Relaxed structures from a DFT study of a free-standing (001) film of 6 cation layers cut from anatase (I41/amd) TiO2; 2×2 cell, with 6 H2O taken up on each face per 57 Å² cell

They can include metastable forms, forms that only their symmetry keeps from distorting, and reference structures, such as a clean host or a free molecule. Many lattices were held, and may come from another functional. Learned potentials proposed many of the starting structures, and made any amorphous part.

A film (24 H, 60 O and 24 Ti atoms), relaxed in r2SCAN+rVV10:
108
Lattice="7.5494 0 0 0 7.5494 0 0 0 34.5" pbc="T T F"
H 0.05 2.131 6.982
H 2.4 1.716 7.661
O 3.369 1.779 7.761
O 0.543 1.976 7.792
H 3.482 2.619 8.235
H 0.426 2.797 8.343
H 3.992 0.635 8.7
H 7.493 0.565 8.789
H 0.217 5.003 9.199
H 3.397 5.064 9.152
H 5.292 7.358 9.181
H 2.123 4.143 9.319
O 3.137 4.143 9.312
O 4.315 7.421 9.273
O 0.485 4.092 9.398
O 7.239 7.354 9.352
H 2.396 1.899 10.866
O 0.278 1.91 10.953
O 3.367 1.904 10.961
Ti 7.541 0.101 11.185
O 4.109 5.653 11.19
Ti 0.05 3.695 11.289
H 6.076 5.646 11.252
O 7.05 5.644 11.297
Ti 3.819 3.844 11.433
Ti 3.803 7.453 11.378
O 1.868 7.331 11.629
O 5.651 0.305 11.729
O 5.639 3.477 11.663
O 1.868 3.988 11.783
O 0.007 0.071 13.307
O 7.531 3.689 13.326
O 3.782 3.793 13.318
O 3.763 7.526 13.278
Ti 5.708 0.024 13.68
Ti 5.688 3.745 13.729
Ti 1.844 3.772 13.721
Ti 1.848 7.525 13.675
O 1.926 1.884 14.086
O 5.604 1.88 14.14
O 1.85 5.659 14.116
O 5.678 5.665 14.076
O 1.887 3.77 15.697
O 5.664 3.773 15.672
O 1.877 7.548 15.661
O 5.677 7.547 15.687
Ti 1.891 1.877 16.077
Ti 5.658 1.872 16.102
Ti 1.888 5.665 16.085
Ti 5.657 5.673 16.064
O 0 1.89 16.491
O 3.772 1.875 16.495
O 3.774 5.67 16.478
O 7.546 5.653 16.476
O 1.885 1.871 18.07
O 5.66 1.896 18.077
O 5.658 5.65 18.056
O 1.887 5.675 18.061
Ti 7.545 5.66 18.448
Ti 0.001 1.882 18.477
Ti 3.771 1.885 18.477
Ti 3.774 5.664 18.47
O 0.011 3.77 18.877
O 3.76 3.776 18.86
O 3.782 7.548 18.88
O 7.534 7.546 18.854
O 0.02 5.658 20.414
O 3.8 1.889 20.452
O 7.521 1.883 20.468
O 3.749 5.661 20.453
Ti 0.029 3.793 20.841
Ti 3.74 3.778 20.846
Ti 7.524 7.529 20.837
Ti 3.792 0.003 20.865
O 1.873 3.765 21.235
O 1.882 7.546 21.241
O 5.655 7.492 21.237
O 5.673 3.846 21.253
O 3.768 3.713 22.791
O 7.542 7.321 22.794
O 3.786 0.064 22.864
O 0.025 3.964 22.896
Ti 5.647 3.694 23.145
Ti 1.829 0.064 23.168
Ti 5.666 0.105 23.259
O 5.824 1.91 23.276
Ti 1.858 3.665 23.272
O 1.765 1.855 23.355
O 2.221 5.672 23.654
H 3.19 5.666 23.737
O 5.524 5.638 23.774
H 5.827 5.635 24.697
O 5.987 0.238 25.211
O 2.242 3.541 25.227
O 1.211 0.109 25.251
H 0.231 0.26 25.263
O 5.038 3.436 25.295
H 4.048 3.46 25.302
H 5.806 1.152 25.469
H 2.041 2.635 25.494
H 1.335 6.808 25.742
H 5.331 4.169 25.89
H 1.686 4.647 26.156
H 5.965 6.465 26.33
O 6.076 5.53 26.627
O 1.296 5.399 26.718
H 7.037 5.422 26.772
H 1.825 5.442 27.518

A film (24 H, 60 O and 24 Ti atoms), relaxed in r2SCAN+rVV10:
108
Lattice="7.5494 0 0 0 7.5494 0 0 0 34.5" pbc="T T F"
H 3.822 5.904 6.98
H 6.173 5.491 7.659
O 7.142 5.555 7.757
O 4.315 5.75 7.79
H 7.254 6.395 8.232
H 4.198 6.571 8.34
H 0.215 4.413 8.701
H 3.715 4.341 8.79
H 3.988 1.229 9.197
H 7.167 1.29 9.151
H 1.514 3.586 9.183
H 5.894 0.367 9.318
O 6.908 0.369 9.312
O 0.537 3.65 9.274
O 4.256 0.318 9.395
O 3.46 3.58 9.353
H 6.167 5.674 10.869
O 4.051 5.685 10.952
O 7.138 5.68 10.963
O 0.332 1.881 11.188
H 2.299 1.872 11.25
Ti 3.764 3.875 11.186
O 3.273 1.871 11.296
Ti 3.821 7.47 11.286
Ti 0.042 0.071 11.43
Ti 0.026 3.68 11.379
O 5.64 3.557 11.63
O 1.874 4.081 11.73
O 1.861 7.253 11.659
O 5.64 0.217 11.78
O 0.005 0.024 13.315
O 7.535 3.749 13.279
O 3.779 3.848 13.308
O 3.754 7.464 13.323
Ti 5.616 0.003 13.717
Ti 5.619 3.75 13.675
Ti 1.93 3.798 13.68
Ti 1.911 7.524 13.727
O 1.906 1.892 14.076
O 5.617 1.886 14.119
O 1.825 5.657 14.137
O 5.701 5.661 14.081
O 1.889 0.001 15.67
O 1.902 3.772 15.685
O 5.651 3.774 15.66
O 5.662 7.548 15.696
Ti 1.886 1.899 16.071
Ti 5.659 1.891 16.092
Ti 1.882 5.648 16.095
Ti 5.666 5.654 16.067
O -0.001 1.896 16.483
O 3.771 1.881 16.492
O 3.774 5.668 16.477
O 7.547 5.65 16.487
O 1.884 1.88 18.061
O 5.661 1.904 18.072
O 5.66 5.647 18.059
O 1.885 5.672 18.07
Ti 0.001 1.887 18.473
Ti 3.769 1.89 18.473
Ti 3.777 5.666 18.46
Ti 7.543 5.661 18.467
O 3.783 0.003 18.876
O 7.535 -0.001 18.856
O 0.012 3.774 18.882
O 3.762 3.777 18.859
O 0.001 5.661 20.441
O 3.769 5.665 20.434
O 0.003 1.886 20.458
O 3.77 1.891 20.459
Ti 3.758 3.785 20.837
Ti 7.517 7.544 20.838
Ti 0.028 3.783 20.854
Ti 3.801 7.543 20.85
O 1.883 3.774 21.242
O 5.669 3.791 21.243
O 5.651 7.547 21.221
O 1.89 7.539 21.25
O 3.775 3.894 22.808
O 7.544 7.437 22.8
O 0.032 3.863 22.898
O 3.796 7.453 22.888
Ti 1.826 0.076 23.166
Ti 5.604 3.69 23.176
Ti 5.623 0.104 23.287
O 1.938 1.857 23.35
O 5.718 1.911 23.297
Ti 1.862 3.662 23.278
O 5.867 5.648 23.638
O 2.076 5.681 23.688
H 6.835 5.65 23.694
H 3.042 5.673 23.777
O 5.911 0.219 25.212
O 2.199 3.571 25.231
O 1.172 0.164 25.26
H 0.195 0.305 25.272
H 4.052 3.577 25.326
O 5.034 3.596 25.252
H 5.727 1.118 25.516
H 2.051 2.66 25.515
H 5.365 4.365 25.828
H 1.293 6.87 25.769
H 1.627 4.705 26.169
H 5.857 6.356 26.223
O 1.242 5.459 26.719
O 5.942 5.514 26.728
H 6.902 5.407 26.849
H 1.771 5.5 27.52

A film (24 H, 60 O and 24 Ti atoms), relaxed in r2SCAN+rVV10:
108
Lattice="7.5494 0 0 0 7.5494 0 0 0 34.5" pbc="T T F"
H 3.827 2.108 7.005
H 6.168 2.129 7.751
O 4.357 2.152 7.805
O 7.13 2.022 7.896
H 7.243 1.089 8.195
H 3.968 2.902 8.369
H 0.322 3.384 8.637
H 4.328 0.744 8.783
H 3.615 4.911 9.035
H 7.409 6.401 9.061
O 0.617 4.116 9.233
H 1.606 4.089 9.225
O 3.414 4.005 9.304
H 5.433 7.295 9.265
O 7.23 7.315 9.321
O 4.454 7.445 9.276
H 7.383 1.914 9.831
O 0.136 1.913 10.755
H 2.47 1.884 10.793
O 3.439 1.877 10.877
O 3.894 5.696 11.169
Ti 3.8 3.887 11.26
O 7.386 5.642 11.256
Ti 7.547 7.446 11.273
Ti 0.011 3.856 11.386
Ti 3.831 7.487 11.361
O 5.633 3.587 11.638
O 5.668 0.229 11.737
O 1.892 3.837 11.739
O 1.875 7.487 11.669
O 3.779 0.001 13.288
O 0.007 0.066 13.296
O 7.536 3.7 13.277
O 3.786 3.792 13.298
Ti 1.869 0.001 13.671
Ti 5.686 0.023 13.693
Ti 1.919 3.772 13.686
Ti 5.63 3.757 13.692
O 1.918 1.891 14.081
O 5.633 1.893 14.118
O 1.854 5.662 14.081
O 5.695 5.668 14.061
O 1.882 0.005 15.655
O 5.68 0.006 15.678
O 1.903 3.776 15.673
O 5.653 3.781 15.654
Ti 5.669 5.67 16.049
Ti 1.893 1.889 16.068
Ti 5.665 1.891 16.086
Ti 1.889 5.666 16.055
O 3.779 5.679 16.449
O 0.004 1.905 16.472
O 3.778 1.881 16.479
O 0.003 5.652 16.457
O 1.891 5.676 18.036
O 5.666 5.656 18.033
O 1.891 1.882 18.052
O 5.666 1.904 18.062
Ti 0.003 5.664 18.435
Ti 3.778 5.669 18.431
Ti 0.006 1.891 18.458
Ti 3.775 1.893 18.46
O 7.544 0.001 18.831
O 3.769 3.782 18.833
O 3.787 0.005 18.853
O 0.016 3.779 18.858
O 0.01 1.889 20.438
O 3.778 1.895 20.439
O 0.011 5.665 20.412
O 3.773 5.668 20.408
Ti 0.035 3.789 20.829
Ti 3.765 3.791 20.813
Ti 3.809 7.544 20.825
Ti 7.525 7.544 20.812
O 1.891 3.778 21.216
O 5.676 3.797 21.219
O 1.897 7.543 21.226
O 5.659 7.548 21.194
O 3.782 3.897 22.783
O 0.001 7.438 22.776
O 0.039 3.869 22.872
O 3.803 7.457 22.862
Ti 1.833 0.079 23.142
Ti 5.612 3.694 23.151
Ti 5.63 0.108 23.261
O 1.944 1.861 23.325
O 5.727 1.914 23.27
Ti 1.868 3.665 23.252
O 5.873 5.651 23.614
O 2.084 5.685 23.663
H 6.841 5.654 23.672
H 3.049 5.677 23.755
O 1.178 0.168 25.237
O 5.914 0.222 25.186
H 0.2 0.309 25.248
O 2.204 3.576 25.205
O 5.039 3.599 25.227
H 4.057 3.58 25.301
H 5.731 1.121 25.49
H 2.056 2.665 25.49
H 1.298 6.874 25.746
H 5.369 4.368 25.804
H 1.63 4.709 26.144
H 5.86 6.36 26.197
O 1.246 5.463 26.695
O 5.944 5.519 26.704
H 6.905 5.412 26.826
H 1.777 5.505 27.495

A film (24 H, 60 O and 24 Ti atoms), relaxed in r2SCAN+rVV10:
108
Lattice="7.5494 0 0 0 7.5494 0 0 0 34.2" pbc="T T F"
H 5.656 4.966 6.999
O 5.81 4.919 7.946
H 4.978 4.535 8.342
O 1.897 5.499 8.441
H 6.87 3.823 8.564
H 2.489 4.737 8.639
H 7.196 7.251 8.619
H 3.758 2.787 8.801
H 2.734 6.729 8.834
H 2.436 0.692 9.03
O 3.164 0.06 9.128
H 7.348 2.322 9.052
O 3.789 3.693 9.126
H 1.201 5.457 9.117
O 7.515 0.392 9.215
O 7.437 3.29 9.186
H 5.13 5.674 10.619
O 7.374 5.617 10.67
O 4.173 5.678 10.79
O 3.512 1.864 10.968
Ti 3.738 3.671 11.1
Ti 7.51 7.434 11.052
Ti 3.72 0.056 11.208
O 0.476 1.883 11.221
H 1.447 1.883 11.187
Ti 7.522 3.845 11.214
O 5.675 0.162 11.506
O 5.679 3.578 11.533
O 1.928 4.034 11.514
O 1.88 7.25 11.557
O 3.764 0.041 13.117
O 3.779 3.731 13.134
O 0.006 3.909 13.13
O 7.532 7.427 13.144
Ti 5.682 0.013 13.511
Ti 1.919 3.806 13.535
Ti 5.641 3.768 13.53
Ti 1.835 7.523 13.521
O 1.838 1.887 13.893
O 5.731 1.887 13.932
O 5.588 5.661 13.908
O 1.967 5.662 13.966
O 1.862 -0.001 15.508
O 1.878 3.774 15.499
O 5.651 3.774 15.499
O 5.652 7.548 15.495
Ti 1.873 1.882 15.88
Ti 5.664 1.884 15.907
Ti 1.885 5.666 15.928
Ti 5.643 5.665 15.891
O 3.767 1.885 16.282
O 7.542 1.89 16.31
O 3.766 5.663 16.325
O 7.539 5.659 16.299
O 1.881 1.884 17.864
O 5.657 1.887 17.888
O 1.879 5.661 17.907
O 5.654 5.658 17.878
Ti 0.002 1.882 18.296
Ti 3.762 1.881 18.262
Ti 3.775 5.665 18.31
Ti 7.531 5.663 18.28
O 3.769 3.773 18.69
O 7.543 3.772 18.688
O 3.783 7.547 18.682
O 7.544 7.548 18.692
O 3.683 1.884 20.224
O 0.058 1.885 20.279
O 3.811 5.66 20.297
O 7.468 5.66 20.256
Ti 3.814 0.024 20.67
Ti 3.73 3.742 20.655
Ti 0.006 3.78 20.659
Ti 7.516 7.535 20.677
O 5.667 0.117 21.048
O 5.643 3.638 21.062
O 1.87 3.815 21.055
O 1.885 7.507 21.075
O 3.769 0.294 22.634
O 3.72 3.511 22.675
O 7.519 3.967 22.657
O 7.523 7.385 22.684
Ti 5.676 3.698 22.979
H 4.201 5.662 23.008
O 5.173 5.661 22.974
Ti 1.929 7.489 22.985
Ti 5.69 0.11 23.142
Ti 1.909 3.874 23.09
O 2.136 5.682 23.223
O 1.476 1.868 23.403
O 5.824 1.927 23.524
H 0.519 1.871 23.576
O 5.766 4.253 25.007
O 5.684 7.152 24.979
H 4.447 2.092 25.089
O 1.858 3.853 25.064
H 5.853 5.221 25.142
O 2.486 7.485 25.066
H 3.215 6.856 25.164
H 2.912 0.817 25.363
H 1.889 4.76 25.388
H 6.002 0.292 25.575
H 3.155 2.81 25.559
H 6.332 3.721 25.631
O 3.748 2.049 25.762
H 0.673 3.012 25.856
O 7.391 2.628 26.254
H 7.546 2.585 27.201

A film (24 H, 60 O and 24 Ti atoms), relaxed in r2SCAN+rVV10:
108
Lattice="7.5494 0 0 0 7.5494 0 0 0 34" pbc="T T F"
H 1.885 1.181 6.986
O 2.04 1.137 7.933
H 1.209 0.755 8.331
O 5.682 1.72 8.427
H 3.101 0.045 8.558
H 6.274 0.959 8.629
H 3.427 3.475 8.615
H 6.517 2.951 8.828
H 7.538 6.558 8.798
H 6.217 4.462 9.027
H 3.58 6.095 9.048
H 4.982 1.677 9.099
O 6.944 3.831 9.126
O 0.021 7.464 9.124
O 3.747 4.165 9.211
O 3.668 7.063 9.182
H 1.36 1.895 10.617
O 3.605 1.839 10.666
O 0.403 1.898 10.788
Ti 3.741 3.656 11.048
O 7.293 5.634 10.966
Ti 7.521 7.441 11.097
Ti 3.755 0.068 11.212
Ti 7.5 3.826 11.206
O 4.256 5.655 11.217
H 5.227 5.654 11.181
O 5.709 0.254 11.513
O 1.905 3.931 11.505
O 1.91 7.349 11.532
O 5.659 3.473 11.556
O 3.786 0.129 13.128
O 3.762 3.651 13.141
O 7.543 3.811 13.116
O 0.01 7.501 13.133
Ti 5.702 0.023 13.534
Ti 5.616 3.746 13.52
Ti 1.915 3.783 13.511
Ti 1.875 7.537 13.529
O 1.82 1.882 13.908
O 1.959 5.657 13.933
O 5.616 5.657 13.895
O 5.745 1.883 13.961
O 1.881 3.77 15.496
O 5.634 3.771 15.507
O 1.874 7.543 15.5
O 5.658 7.542 15.498
Ti 1.87 1.885 15.889
Ti 5.657 1.886 15.919
Ti 1.888 5.653 15.909
Ti 5.646 5.652 15.887
O 3.764 1.875 16.29
O 7.541 1.888 16.316
O 3.767 5.664 16.314
O 7.541 5.651 16.287
O 1.879 1.881 17.875
O 5.654 1.883 17.896
O 1.88 5.658 17.89
O 5.654 5.655 17.872
Ti 3.76 1.887 18.273
Ti 7.547 1.882 18.295
Ti 3.773 5.652 18.301
Ti 7.536 5.656 18.266
O 3.765 3.772 18.682
O 7.545 3.769 18.684
O 3.775 7.542 18.691
O 7.541 7.544 18.678
O 3.715 1.884 20.232
O 7.486 5.657 20.235
O 0.024 1.88 20.282
O 3.801 5.655 20.294
Ti 7.513 7.53 20.649
Ti 3.792 0.018 20.656
Ti 3.727 3.748 20.675
Ti 0.014 3.787 20.653
O 5.651 0.057 21.042
O 1.865 3.807 21.035
O 1.879 7.507 21.041
O 5.652 3.697 21.058
O 3.734 3.506 22.648
O 7.522 7.309 22.645
O 3.753 0.283 22.67
O 7.527 4.018 22.672
Ti 5.702 3.687 22.972
Ti 1.909 7.466 22.957
Ti 5.709 0.078 23.081
Ti 1.907 3.878 23.103
H 4.221 5.649 23.216
O 2.18 5.681 23.216
O 5.195 5.651 23.173
O 1.457 1.865 23.306
O 5.909 1.896 23.335
H 0.5 1.873 23.482
H 3.946 1.68 24.634
O 2.032 3.782 25.014
O 5.68 7.426 25.01
O 5.534 3.829 25.09
O 1.993 7.49 25.094
H 2.427 0.764 25.42
H 3.009 2.684 25.382
H 5.006 3.073 25.441
H 2.344 4.607 25.403
H 5.067 4.63 25.416
H 2.577 6.781 25.443
H 5.868 0.688 25.491
O 3.695 1.942 25.536
H 4.699 6.571 25.679
O 4.002 5.894 26.056
H 4.071 5.951 27.014

A film (24 H, 60 O and 24 Ti atoms), relaxed in r2SCAN+rVV10:
108
Lattice="7.5494 0 0 0 7.5494 0 0 0 34" pbc="T T F"
H 1.883 1.186 6.994
O 1.729 1.137 7.94
H 2.56 0.751 8.336
O 5.636 1.714 8.434
H 0.669 0.041 8.557
H 5.044 0.953 8.635
H 0.352 3.463 8.614
H 4.801 2.946 8.826
H 3.778 6.549 8.797
H 5.099 4.458 9.023
H 0.192 6.089 9.044
H 6.334 1.673 9.109
O 4.373 3.827 9.121
O 3.746 7.455 9.123
O 0.029 4.154 9.207
O 0.102 7.056 9.179
H 2.408 1.887 10.611
O 0.165 1.831 10.667
O 3.365 1.891 10.782
Ti 0.029 3.649 11.044
O 4.029 5.626 10.968
Ti 3.799 7.433 11.097
Ti 0.014 0.058 11.208
Ti 3.819 3.817 11.202
H 6.087 5.645 11.175
O 7.058 5.646 11.209
O 5.611 0.249 11.509
O 1.865 3.925 11.5
O 1.859 7.338 11.527
O 5.66 3.463 11.55
O 7.533 0.111 13.124
O 0.008 3.651 13.136
O 3.776 3.794 13.111
O 3.76 7.5 13.13
Ti 5.619 0.015 13.53
Ti 5.705 3.736 13.515
Ti 1.857 3.776 13.505
Ti 1.896 7.527 13.523
O 1.939 1.873 13.9
O 1.821 5.648 13.929
O 5.693 5.648 13.891
O 5.587 1.874 13.958
O 1.882 3.762 15.49
O 5.68 3.762 15.502
O 1.89 7.534 15.493
O 5.656 7.533 15.494
Ti 1.887 1.876 15.88
Ti 5.663 1.877 15.917
Ti 1.884 5.644 15.908
Ti 5.659 5.642 15.883
O 0 1.864 16.298
O 3.772 1.879 16.298
O 3.772 5.643 16.299
O 7.546 5.656 16.305
O 1.883 1.872 17.869
O 5.663 1.878 17.893
O 5.658 5.646 17.874
O 1.885 5.652 17.887
Ti 0.007 1.874 18.292
Ti 3.767 1.868 18.269
Ti 7.541 5.648 18.279
Ti 3.777 5.658 18.293
O 0.003 3.763 18.682
O 3.763 3.766 18.686
O 0 7.535 18.695
O 3.782 7.535 18.675
O 3.724 1.873 20.224
O 0.026 1.876 20.27
O 7.513 5.648 20.259
O 3.78 5.655 20.291
Ti 3.721 3.741 20.645
Ti 3.805 0.017 20.673
Ti 0.005 3.769 20.662
Ti 7.518 7.528 20.665
O 5.673 0.076 21.041
O 5.643 3.675 21.038
O 1.878 0.016 21.077
O 1.871 3.749 21.054
O 3.794 0.25 22.627
O 3.753 3.466 22.658
O 7.529 3.909 22.654
O 7.539 7.333 22.701
Ti 5.594 3.829 22.942
O 5.291 5.626 22.939
Ti 1.847 0.053 22.987
Ti 1.829 3.602 23.084
H 3.272 5.621 23.124
Ti 5.61 7.399 23.1
O 2.299 5.644 23.196
O 1.636 1.835 23.369
O 5.862 1.902 23.636
H 6.709 1.909 24.113
H 4.437 2.038 25.005
O 1.824 3.826 25.035
O 5.685 4.278 25.019
O 5.576 7.058 24.992
H 3.111 6.831 25.147
O 2.407 7.489 25.06
H 5.764 5.245 25.192
H 2.873 0.803 25.348
H 1.854 4.763 25.252
H 3.193 2.788 25.549
H 5.791 0.226 25.598
H 6.236 3.737 25.635
O 3.768 2.01 25.715
H 0.653 3.004 25.779
O 7.363 2.569 26.112
H 7.541 2.269 27.006
